Relaxed structures: amorphous SiO2/HfO2 with an oxide layer of 50% In and 50% P

Each slab has the added oxide between SiO2 below and HfO2 above. Learned potentials melted, quenched and relaxed it. DFT then relaxed only its middle, for up to 12 steps.

A slab (Hf24In4O112P4Si24), relaxed in r2SCAN:
168
Lattice="10.5 0 0 0 10.5 0 0 0 30" pbc="T T F"
O 2.104 0.169 5.513
O 1.002 2.716 5.45
O 2.278 7.878 5.472
O 9.487 4.816 5.568
O 1.642 5.239 5.579
O 3.65 2.209 5.715
O 10.461 9.365 5.775
Si 0.465 4.179 5.992
Si 2.14 1.703 6.065
Si 1.547 9.244 6.054
O 7.857 9.764 6.121
O 6.905 5.936 6.216
O 4.192 6.049 6.157
Si 2.596 6.413 6.177
O 9.032 7.354 6.158
O 5.622 3.816 6.314
Si 8.516 5.862 6.429
O 6.033 1.217 6.487
Si 9.152 8.893 6.587
Si 4.952 2.414 6.663
Si 5.515 5.344 6.83
Si 6.982 0.121 7.189
O 0.287 3.91 7.583
O 2.01 1.713 7.701
O 2.138 6.531 7.732
O 1.738 9.137 7.657
O 8.753 5.523 7.993
O 6.092 9.52 8.019
O 8.085 0.843 8.173
O 4.447 2.524 8.214
O 9.304 9.105 8.222
O 5.449 5.414 8.466
O 3.814 0.083 8.581
Si 2.284 7.912 8.554
Si 3.244 1.565 8.743
Si 9.769 4.477 8.683
O 3.886 8.082 8.803
Si 4.805 9.402 8.99
Si 8.837 10.311 9.166
O 9.108 3.23 9.459
O 7.232 6.892 9.699
O 0.15 5.249 9.845
O 9.949 0.681 9.889
O 1.386 8.159 9.865
Si 5.954 5.89 9.968
O 2.84 1.91 10.228
O 7.884 9.542 10.215
Si 9.496 2.105 10.585
O 5.121 9.393 10.598
Si 7.931 7.99 10.691
O 4.854 6.781 10.791
O 9.46 7.588 10.979
O 6.31 4.753 11.125
Si 0.524 7.96 11.199
O 0.421 2.458 11.272
O 2.192 4.27 11.271
Si 0.869 5.207 11.293
Si 2.001 2.657 11.358
O 8.221 1.928 11.504
Si 5.307 8.12 11.607
O 1.257 6.677 11.837
O 6.909 7.986 11.946
O 0.54 9.278 12.154
O 10.345 4.678 12.444
O 2.58 2.034 12.747
Si 5.92 4.514 12.711
O 4.629 3.555 12.819
In 7.26 0.88 12.924
O 8.665 9.817 12.962
O 4.672 8.219 13.085
O 5.211 1.026 13.154
P 10.156 9.875 13.342
O 0.12 0.786 13.548
Si 4.118 2.153 13.48
O 5.605 5.847 13.534
O 7.137 3.74 13.564
P 10.214 4.975 13.979
O 8.905 5.736 14.101
Si 5.434 7.297 14.229
O 0.859 5.81 14.543
O 10.348 8.94 14.543
In 1.283 2.088 14.735
O 10.314 3.585 14.657
O 7.679 1.682 14.81
O 6.758 7.878 14.846
O 3.428 2.189 14.979
P 7.123 3.086 15.017
In 8.767 7.642 15.055
O 4.331 7.112 15.447
O 5.669 3.143 15.462
O 7.938 3.808 16.097
O 1.123 0.694 16.201
O 2.466 4.315 16.442
O 3.645 9.349 16.435
Hf 1.076 5.756 16.658
O 9.657 6.656 16.702
P 3.739 7.835 16.678
Hf 4.056 3.259 16.826
O 8.447 8.998 16.772
O 2.33 7.276 16.853
In 9.888 10.376 17.063
Hf 2.511 0.078 17.6
O 3.289 1.848 17.844
O 4.582 7.588 17.919
O 5.306 4.479 17.997
Hf 7.331 3.802 18.067
O 9.919 1.564 18.212
Hf 8.358 7.435 18.15
O 0.903 9.417 18.193
O 6.201 2.094 18.252
O 0.55 5.243 18.442
O 7.533 5.683 18.645
O 6.751 8.465 19.086
O 3.099 9.959 19.418
O 9.291 8.353 19.603
O 8.095 2.999 19.773
O 3.109 4.722 19.759
Hf 4.523 8.558 19.789
Hf 4.939 5.132 19.9
O 2.805 7.547 20.043
Hf 9.824 1.796 20.098
Hf 1.17 8.746 20.121
Hf 6.457 1.707 20.153
O 8.161 0.52 20.277
Hf 1.277 5.205 20.256
Hf 7.742 9.164 20.596
O 5.49 3.423 20.724
O 0.286 3.491 20.728
O 5.665 10.285 20.683
O 0.262 0.031 20.761
O 0.402 6.949 20.81
O 5.329 6.935 20.754
O 1.576 1.735 22.408
O 6.823 1.731 22.396
O 1.579 5.233 22.415
O 6.826 5.238 22.399
O 1.576 8.728 22.408
O 6.825 8.73 22.403
O 4.297 1.724 22.596
O 9.552 1.734 22.598
O 4.302 5.227 22.605
O 9.553 5.23 22.602
O 4.3 8.724 22.602
O 9.551 8.731 22.596
Hf 0.17 3.482 22.897
Hf 5.413 3.475 22.88
Hf 0.171 6.981 22.893
Hf 5.419 6.977 22.89
Hf 0.168 10.481 22.888
Hf 5.414 10.476 22.885
Hf 2.832 1.723 23.993
Hf 8.079 1.73 23.982
Hf 2.835 5.224 23.998
Hf 8.08 5.23 23.985
Hf 2.832 8.722 23.994
Hf 8.083 8.731 23.985
O 6.788 3.483 24.348
O 1.54 3.475 24.372
O 3.984 3.47 24.415
O 9.228 3.479 24.417
O 1.54 6.982 24.37
O 3.984 6.972 24.421
O 6.79 6.982 24.364
O 9.229 6.982 24.411
O 1.541 10.48 24.359
O 3.983 10.473 24.418
O 6.788 10.486 24.354
O 9.229 10.481 24.411

A slab (Hf24In4O112P4Si24), relaxed in r2SCAN:
168
Lattice="10.5 0 0 0 10.5 0 0 0 30" pbc="T T F"
O 3.56 4.599 5.451
O 1.228 3.155 5.654
O 6.222 5.467 5.705
O 5.62 2.829 5.778
O 1.014 5.761 5.804
O 0.452 0.403 6.049
Si 5.069 4.354 6.098
Si 2.032 4.522 6.103
O 8.871 6.285 6.119
O 6.392 0.08 6.162
O 6.923 8.059 6.227
O 0.21 8.219 6.309
Si 7.275 6.494 6.46
Si 0.953 1.858 6.615
Si 10.4 6.647 6.605
Si 6.131 1.59 6.729
Si 7.186 9.444 7.041
Si 10.399 9.663 6.981
O 2.431 1.623 7.225
O 8.786 9.761 7.152
O 7.603 1.926 7.289
O 10.278 2.245 7.669
O 4.848 4.446 7.705
O 2.263 4.556 7.715
O 5.017 1.381 7.883
O 8.531 4.134 8.044
O 7.056 6.276 8.052
Si 8.781 2.547 8.176
O 0.083 6.417 8.215
Si 3.51 1.493 8.417
O 0.661 9.747 8.427
O 6.623 9.384 8.576
Si 3.548 4.322 8.674
Si 7.683 5.137 8.983
O 3.064 0.186 9.226
O 3.448 2.837 9.321
Si 1.758 9.826 9.628
O 8.655 2.032 9.725
O 6.509 4.471 9.835
Si 10.221 6.329 9.794
O 3.604 5.372 9.865
O 8.704 5.842 9.982
O 2.426 8.389 10.062
Si 6.408 9.427 10.177
O 6.716 0.476 10.616
O 10.302 7.749 10.59
O 4.895 9.091 10.597
O 0.527 5.179 10.654
O 7.317 8.282 10.884
O 1.22 0.083 10.973
Si 7.778 1.625 11.031
Si 3.597 8.386 11.221
Si 6.512 4.416 11.455
Si 3.783 5.345 11.473
O 7.243 3.004 11.73
O 3.945 6.915 11.795
O 4.977 4.367 11.949
O 7.098 5.769 12.08
O 2.528 4.684 12.226
Si 1.034 5.238 12.198
Si 10.302 7.829 12.24
O 8.641 0.931 12.257
Si 7.328 7.383 12.265
O 2.983 9.274 12.441
Si 1.573 10.104 12.502
O 0.973 6.778 12.644
O 8.86 7.441 12.808
O 0.284 9.207 12.88
O 6.218 7.96 13.248
O 0.227 4.446 13.409
O 6.51 1.211 13.542
O 1.74 0.681 13.661
P 8.021 0.862 13.715
O 8.098 9.949 14.268
O 8.771 1.867 14.546
In 6.207 9.184 14.815
In 5.257 2.074 14.94
P 0.425 4.857 14.927
O 3.254 2.259 14.981
O 10.479 6.325 15.086
Si 2.082 1.169 15.179
O 1.877 4.649 15.305
O 9.959 4.073 15.793
O 5.34 0.191 15.869
O 0.647 1.534 15.889
O 5.057 4.261 15.944
O 5.749 7.563 16.078
O 6.926 2.77 16.175
O 2.508 0.079 16.357
Hf 9.229 2.333 16.522
O 0.437 8.95 16.755
P 6.292 4.021 16.852
Hf 0.026 7.141 16.918
In 3.086 4.455 17.025
O 7.388 5.075 16.983
O 8.992 0.372 17.06
P 5.138 7.402 17.445
O 3.943 6.458 17.523
Hf 0.701 0.222 17.613
In 4.183 0.454 17.628
O 1.436 6.121 17.724
O 3.29 2.51 17.812
O 4.853 8.785 18.117
O 0.1 2.201 18.251
O 8.176 2.523 18.344
O 5.72 3.842 18.283
O 9.097 7.237 18.328
O 6.175 6.888 18.512
O 5.995 0.987 18.648
Hf 7.953 0.449 18.758
Hf 7.879 5.573 19.003
O 2.259 8.415 19.009
O 2.301 0.54 19.056
O 9.701 4.797 19.209
O 2.667 4.514 19.33
O 10.023 9.985 19.353
Hf 2.3 6.487 19.539
Hf 2.449 2.59 19.725
O 7.501 9.275 19.755
Hf 6.108 2.66 19.928
Hf 9.473 3.013 19.924
Hf 5.752 8.264 20.099
Hf 9.363 8.257 20.067
O 7.462 4.142 20.297
Hf 2.607 9.602 20.441
O 4.214 2.09 20.541
O 4.128 6.977 20.538
O 4.471 9.765 20.494
O 7.811 1.566 20.553
O 7.696 6.947 20.573
O 0.599 7.078 20.558
O 0.689 2.071 20.655
O 2.424 3.034 22.202
O 5.927 3.037 22.199
O 9.418 3.04 22.203
O 2.44 8.283 22.195
O 5.934 8.287 22.195
O 9.426 8.288 22.201
O 2.429 0.508 22.391
O 5.933 0.511 22.39
O 9.431 0.51 22.393
O 2.433 5.756 22.394
O 5.933 5.758 22.397
O 9.432 5.762 22.404
Hf 0.68 1.624 22.684
Hf 4.181 1.625 22.679
Hf 7.681 1.629 22.682
Hf 0.685 6.871 22.684
Hf 4.184 6.874 22.681
Hf 7.681 6.877 22.687
Hf 2.43 4.288 23.787
Hf 5.929 4.288 23.787
Hf 9.428 4.289 23.791
Hf 2.435 9.536 23.78
Hf 5.934 9.539 23.779
Hf 9.432 9.541 23.785
O 0.682 0.183 24.21
O 4.182 0.187 24.204
O 7.684 0.19 24.207
O 0.674 2.992 24.157
O 4.179 2.994 24.154
O 7.673 2.996 24.16
O 0.684 5.434 24.217
O 4.178 5.437 24.212
O 7.679 5.439 24.216
O 0.689 8.242 24.151
O 4.188 8.245 24.152
O 7.678 8.247 24.159

A slab (Hf24In4O112P4Si24), relaxed in r2SCAN:
168
Lattice="10.5 0 0 0 10.5 0 0 0 30" pbc="T T F"
O 8.038 7.598 5.413
O 9.515 9.741 5.436
O 1.297 8.131 5.499
O 1.614 5.299 5.616
O 1.598 0.231 5.663
O 8.597 4.931 5.799
O 2.584 2.646 5.913
O 6.602 9.758 5.892
Si 8.099 9.102 6.043
Si 0.568 9.525 5.996
Si 1.216 6.733 6.34
O 4.185 0.449 6.374
O 0.085 3.268 6.411
Si 1.607 3.85 6.421
Si 8.619 6.443 6.377
Si 2.69 1.112 6.496
O 10.165 6.702 6.779
Si 9.147 3.828 6.875
O 7.977 2.748 7.041
Si 5.559 10.349 7.032
O 0.426 9.484 7.623
O 2.138 6.81 7.675
O 8.351 9.051 7.655
O 6.371 1.012 7.779
O 7.773 6.522 7.75
O 2.039 4.202 7.939
O 2.243 1.185 8.065
O 9.152 0.88 8.241
Si 7.746 1.691 8.236
O 5.19 9.317 8.264
O 9.245 4.48 8.383
Si 9.56 9.828 8.411
Si 2.451 5.575 8.687
Si 8.066 5.465 8.931
O 4.051 5.562 8.933
O 6.657 4.666 9.01
Si 2.621 1.22 9.636
O 4.168 0.76 9.762
O 7.5 2.039 9.811
Si 4.965 9.848 9.766
Si 5.323 5.111 9.852
O 9.674 9.419 9.948
O 1.551 5.761 9.977
O 2.36 2.696 10.27
O 8.514 6.063 10.37
O 6.403 10.148 10.42
O 1.823 0.191 10.626
O 4.161 8.708 10.564
O 5.519 6.436 10.777
O 5.022 3.901 10.867
Si 7.087 1 10.999
Si 4.463 7.425 11.492
Si 9.283 9.586 11.512
Si 1.558 5.941 11.568
O 8.385 0.414 11.759
Si 8.976 6.619 11.848
Si 2.199 2.977 11.877
O 0.123 6.552 11.941
O 2.945 6.807 11.88
O 6.077 1.725 12.009
O 8.603 8.206 11.97
Si 1.369 0.33 12.188
Si 5.15 3.037 12.232
O 1.754 4.478 12.23
O 1.099 1.919 12.447
O 0.116 9.857 12.389
O 3.618 2.609 12.555
O 5.05 7.841 12.929
O 8.272 5.845 13.06
O 2.478 10.397 13.312
O 5.787 3.821 13.479
In 3.498 7.79 14.136
O 1.621 7.023 14.231
Si 2.741 0.328 14.886
In 7.969 5.931 15.045
O 3.828 1.495 15.138
In 6.028 3.153 15.328
P 0.707 7.366 15.404
O 0.299 8.814 15.431
O 8.179 3.701 15.545
O 10.085 6.303 15.503
O 3.252 9.366 15.459
O 1.461 0.76 15.788
O 3.72 4.405 15.922
O 6.021 5.284 15.932
O 4.129 6.938 16.034
O 7.351 7.8 15.974
O 9.287 1.534 16.261
P 4.601 5.53 16.512
P 8.975 2.962 16.707
O 1.484 7.02 16.743
In 3.349 2.524 16.879
O 10.314 3.746 16.971
Hf 0.085 10.438 17.011
O 5.457 2.475 17.14
P 8.082 7.87 17.301
Hf 3.196 8.469 17.382
O 9.109 9.006 17.37
O 8.628 6.433 17.534
Hf 0.096 5.777 17.793
O 4.709 9.523 17.904
O 8.16 3.088 17.982
O 4.561 5.529 18.019
O 1.536 9.357 18.094
O 2.339 1.754 18.443
O 1.861 4.648 18.466
O 7.247 8.15 18.606
O 10.3 1.093 18.686
O 7.461 0.782 18.752
O 3.091 7.373 19.035
Hf 6.108 2.772 19.096
Hf 0.648 2.933 19.212
Hf 6.157 9.961 19.164
O 10.37 7.287 19.286
O 6.672 4.583 19.391
O 10.027 4.725 19.361
O 4.218 3.368 19.692
Hf 3.286 5.224 19.684
O 5.079 0.932 19.923
Hf 1.51 8.226 20.064
Hf 8.919 0.868 20.296
Hf 3.178 1.279 20.301
Hf 8.354 4.369 20.376
Hf 8.697 8.041 20.36
O 10.006 9.581 20.499
O 9.771 2.644 20.614
O 2.299 9.976 20.73
O 7.323 2.55 20.796
O 1.907 2.773 20.795
O 7.372 9.639 20.796
O 1.971 6.308 20.851
O 7.877 6.313 20.868
O 3.388 1.039 22.465
O 8.639 1.039 22.469
O 3.386 4.539 22.467
O 8.638 4.538 22.471
O 3.388 8.039 22.464
O 8.64 8.038 22.47
O 0.86 1.039 22.658
O 6.11 1.039 22.662
O 0.858 4.54 22.662
O 6.108 4.537 22.661
O 0.859 8.039 22.661
O 6.112 8.038 22.661
Hf 1.974 2.79 22.949
Hf 1.974 6.29 22.948
Hf 1.976 9.789 22.946
Hf 7.226 2.789 22.954
Hf 7.225 6.287 22.952
Hf 7.226 9.788 22.951
Hf 4.639 8.037 24.049
Hf 4.638 1.037 24.051
Hf 9.891 1.037 24.052
Hf 4.637 4.536 24.052
Hf 9.888 4.538 24.055
Hf 9.889 8.038 24.054
O 3.343 2.79 24.424
O 8.595 2.791 24.429
O 3.342 6.293 24.422
O 8.593 6.29 24.428
O 3.344 9.792 24.421
O 8.594 9.791 24.427
O 0.536 2.787 24.475
O 5.785 2.788 24.478
O 0.536 6.289 24.476
O 5.783 6.286 24.474
O 0.537 9.789 24.474
O 5.785 9.787 24.474

A slab (Hf24In4O112P4Si24), relaxed in r2SCAN:
168
Lattice="10.5 0 0 0 10.5 0 0 0 30" pbc="T T F"
O 3.55 8.438 5.39
O 6.117 7.909 5.452
O 8.722 7.001 5.622
O 0.806 8.001 5.584
O 2.307 5.9 5.831
O 5.354 0.035 6.049
Si 2.321 7.546 6.012
O 6.654 5.325 6.092
Si 4.986 8.916 6.077
Si 7.18 6.887 6.182
O 6.625 2.439 6.454
Si 10.06 7.42 6.488
O 7.717 10.283 6.918
Si 6.469 0.862 6.974
O 0.992 3.598 7.025
Si 6.401 3.985 7.035
Si 1.484 5.181 7.08
O 0.138 6.085 7.249
O 9.618 8.591 7.54
O 4.889 4.062 7.604
O 2.421 7.739 7.627
O 7.299 7.582 7.668
O 4.834 8.659 7.683
Si 8.091 9.01 7.905
O 7.447 4.266 8.234
O 2.571 5.163 8.305
Si 1.266 2.675 8.36
O 0.709 1.144 8.472
Si 3.432 8.661 8.477
O 2.777 10.134 8.47
O 6.251 1.048 8.599
O 2.889 2.609 8.551
Si 3.678 4.028 8.671
Si 1.522 0.078 9.416
O 7.648 9.451 9.399
O 0.629 3.542 9.565
Si 7.587 4.93 9.661
Si 6.907 0.299 9.93
O 8.907 5.821 9.857
O 3.779 8.204 9.957
O 0.678 9.3 9.976
O 6.291 5.774 10.141
O 4.194 4.296 10.186
O 7.756 3.609 10.564
O 8.123 1.082 10.653
O 2.033 0.796 10.762
O 5.842 0.096 11.141
Si 5.09 5.275 11.123
Si 0.657 3.628 11.174
Si 8.435 2.436 11.429
Si 9.471 6.014 11.374
O 9.845 7.553 11.508
Si 3.555 7.91 11.523
Si 0.582 8.586 11.456
O 0.304 5.131 11.613
O 10.011 2.587 11.653
O 2.066 3.176 11.81
O 4.259 6.486 11.785
O 1.973 7.809 11.774
Si 2.337 1.607 12.13
O 3.891 1.298 12.449
O 5.78 4.525 12.385
O 8.32 5.471 12.399
O 4.222 9.085 12.436
Si 4.912 0.054 12.477
O 0.287 9.611 12.624
O 7.72 2.756 12.853
Si 7.274 4.328 12.943
O 1.397 1.235 13.368
O 5.678 0.251 13.951
Si 0.836 10.323 13.981
O 7.3 4.604 14.544
O 2.09 9.598 14.648
O 10.026 10.394 14.932
O 5.281 2.575 15.1
P 5.59 1.113 15.297
O 9.367 3.44 15.403
O 9.25 5.914 15.429
P 8.392 4.669 15.617
O 1.304 2.639 15.709
O 3.401 4.796 15.925
O 4.303 0.689 16.127
O 6.872 0.782 16.099
P 0.006 2.851 16.434
In 3.103 9.473 16.373
In 3.395 2.825 16.47
O 4.79 8.027 16.491
O 7.738 8.511 16.637
Hf 8.941 10.262 16.58
O 2.021 7.651 16.807
O 7.634 4.654 16.904
Hf 3.595 6.396 16.902
O 9.803 1.628 16.998
In 9.341 7.156 17.031
O 0.143 3.955 17.49
O 10.284 8.979 17.521
O 2.005 1.15 17.897
Hf 6.223 8.058 17.94
O 5.232 6.114 18.194
O 5.401 3.022 18.34
O 2.899 3.482 18.471
O 0.123 6.395 18.535
O 3.034 9.401 18.508
O 5.641 9.877 18.482
O 8.276 10.444 18.536
In 6.606 1.249 18.621
O 7.839 6.593 18.63
O 7.91 2.941 18.794
Hf 6.705 4.629 18.802
O 2.647 6.31 18.785
Hf 1.389 8.206 18.818
Hf 1.323 4.661 19.056
P 1.461 1.163 19.285
O 0.562 2.397 19.617
O 0.634 10.403 19.616
Hf 4.122 2.991 20.047
O 5.274 7.976 20.004
Hf 4.259 9.76 20.063
O 5.121 1.181 20.243
Hf 4.089 6.378 20.249
Hf 9.211 6.514 20.203
Hf 9.165 9.81 20.223
Hf 9.182 3.015 20.269
O 5.257 4.674 20.34
O 10.446 8.133 20.307
O 2.585 1.22 20.406
O 10.373 4.736 20.429
O 7.891 4.734 20.595
O 2.669 4.625 20.706
O 2.736 8.139 20.659
O 7.981 8.241 20.691
O 8.323 1.18 20.754
O 3.879 2.94 22.322
O 9.128 2.937 22.32
O 3.88 6.429 22.32
O 9.128 6.434 22.32
O 3.882 9.93 22.316
O 9.134 9.932 22.32
O 1.349 2.933 22.511
O 6.599 2.934 22.514
O 1.35 6.431 22.511
O 6.601 6.432 22.517
O 1.354 9.933 22.519
O 6.605 9.931 22.509
Hf 2.466 1.184 22.801
Hf 7.717 1.184 22.797
Hf 2.469 4.683 22.803
Hf 7.718 4.683 22.803
Hf 2.469 8.181 22.798
Hf 7.721 8.182 22.802
Hf 5.131 2.933 23.907
Hf 10.38 2.933 23.905
Hf 5.131 6.431 23.908
Hf 10.382 6.432 23.906
Hf 5.134 9.93 23.9
Hf 10.381 9.931 23.907
O 1.025 1.184 24.33
O 3.834 1.185 24.272
O 6.276 1.18 24.322
O 9.082 1.186 24.273
O 1.029 4.68 24.328
O 3.835 4.69 24.281
O 6.28 4.679 24.332
O 9.086 4.69 24.278
O 1.031 8.18 24.328
O 3.838 8.183 24.271
O 6.281 8.184 24.329
O 9.088 8.184 24.277

A slab (Hf24In4O112P4Si24), relaxed in r2SCAN:
168
Lattice="10.5 0 0 0 10.5 0 0 0 30" pbc="T T F"
O 10.174 3.996 5.365
O 0.719 6.55 5.433
O 10.313 9.225 5.526
O 7.575 3.194 5.667
O 2.319 4.42 5.743
O 6.128 1.006 5.843
O 9.475 1.37 5.756
O 4.923 3.544 6.018
Si 0.816 5 5.997
Si 9.132 2.937 6.073
Si 0.765 8.012 6.136
O 2.261 8.677 6.197
Si 6.217 2.586 6.344
O 4.152 6.164 6.285
Si 10.264 0.127 6.41
O 5.412 8.695 6.42
Si 3.755 4.588 6.516
O 3.888 0.28 6.596
O 1.303 0.606 6.626
Si 5.433 10.312 6.737
Si 2.505 10.096 6.999
Si 4.936 7.294 7.162
O 0.504 5.069 7.595
O 6.242 6.45 7.609
O 9.269 3.171 7.677
O 0.287 7.834 7.681
O 9.679 10.195 7.873
O 6.409 2.52 7.969
O 8.171 8.088 8.03
O 3.454 4.271 8.08
O 6.099 10.469 8.22
Si 9.619 8.668 8.431
Si 9.75 4.507 8.463
O 4.032 7.667 8.466
O 8.523 5.543 8.589
Si 7.463 6.754 8.602
O 2.544 9.824 8.591
Si 6.594 1.3 9.03
Si 3.099 4.186 9.635
Si 3.505 8.733 9.574
O 8.044 1.043 9.656
O 1.914 3.15 9.931
O 10.235 4.455 9.988
O 6.767 6.895 10.024
O 9.708 8.611 10.01
O 5.569 1.736 10.202
O 4.928 8.847 10.498
O 2.309 8.279 10.581
Si 0.525 3.348 10.832
O 3.708 5.031 10.766
O 10.031 2.109 10.911
Si 8.653 1.304 11.147
Si 6.162 7.859 11.181
Si 9.214 8.942 11.515
O 7.634 8.516 11.706
Si 5.796 1.975 11.807
O 9.188 10.497 11.873
O 7.431 1.9 12.027
Si 1.739 8.577 12.079
O 5.324 3.374 12.346
O 0.848 3.841 12.32
O 5.536 6.976 12.341
O 0.111 8.48 12.283
O 4.919 0.763 12.473
O 2.615 2.035 12.628
O 2.494 9.937 12.563
In 4.726 5.199 12.867
O 2.246 7.27 12.944
Si 3.414 0.682 13.102
Si 1.57 2.936 13.474
O 0.5 1.859 14.144
O 3.842 6.339 14.524
P 2.547 7.205 14.476
O 2.138 3.899 14.593
O 3.582 0.826 14.703
O 5.214 4.237 14.999
O 2.732 8.602 14.964
O 1.415 6.477 15.191
O 6.884 7.161 15.332
O 5.906 9.658 15.327
O 8.939 2.294 15.456
P 10.381 1.831 15.586
In 4.881 2.315 15.687
P 6.175 8.374 16.016
O 10.449 0.389 16.066
O 9.454 5.169 16.09
Hf 1.276 4.763 16.297
Hf 4.868 5.687 16.409
O 10.055 8.361 16.424
In 3.503 9.876 16.447
O 0.674 2.781 16.477
Hf 8.709 6.973 16.587
O 4.804 7.823 16.562
Hf 8.1 3.593 16.826
O 6.581 2.246 17.031
O 3.153 5.021 16.956
O 4.239 1.136 17.193
Si 0.2 9.65 17.204
O 6.607 4.992 17.306
O 7.079 8.47 17.307
O 1.767 9.619 17.491
O 0.772 5.291 18.283
O 9.091 3.302 18.394
O 8.801 6.652 18.444
O 9.819 9.936 18.52
Hf 5.619 1.297 18.782
O 4.545 9.83 18.803
O 4.429 3.075 18.93
O 5.058 6.587 18.898
Hf 6.049 8.504 19.192
In 5.995 4.554 19.386
O 7.052 10.363 19.385
O 1.29 3.111 19.481
P 1.01 4.587 19.597
O 6.902 2.564 19.788
O 2.405 8.131 20.185
Hf 8.684 3.054 20.319
O 2.252 5.113 20.337
Hf 8.902 9.923 20.259
O 2.201 1.018 20.441
Hf 3.197 2.742 20.448
Hf 3.65 6.639 20.43
Hf 8.861 6.644 20.385
O 7.541 8.122 20.427
Hf 3.26 9.904 20.43
O 7.726 4.956 20.512
O 10.294 4.814 20.601
O 4.705 1.214 20.776
O 9.552 1.269 20.818
O 4.875 8.308 20.914
O 10.035 8.272 20.891
O 4.7 4.801 20.971
O 3.615 3.029 22.517
O 8.866 3.031 22.521
O 3.606 6.514 22.52
O 8.856 6.515 22.521
O 3.613 10.018 22.519
O 8.865 10.018 22.52
O 0.889 3.02 22.712
O 6.14 3.024 22.714
O 0.883 6.517 22.716
O 6.132 6.523 22.721
O 0.889 10.015 22.708
O 6.135 10.019 22.715
Hf 5.025 1.273 23.003
Hf 10.276 1.267 23.002
Hf 5.019 4.771 23.006
Hf 10.266 4.767 23.007
Hf 5.019 8.27 23.007
Hf 10.271 8.266 23.004
Hf 2.357 3.02 24.099
Hf 7.607 3.023 24.104
Hf 2.352 6.515 24.103
Hf 7.603 6.52 24.107
Hf 2.355 10.015 24.099
Hf 7.605 10.02 24.101
O 1.208 1.265 24.526
O 3.647 1.272 24.468
O 6.459 1.271 24.529
O 8.899 1.272 24.468
O 1.201 4.767 24.533
O 3.643 4.769 24.477
O 6.452 4.771 24.536
O 8.893 4.771 24.483
O 1.204 8.268 24.532
O 3.643 8.268 24.474
O 6.454 8.275 24.537
O 8.896 8.268 24.472
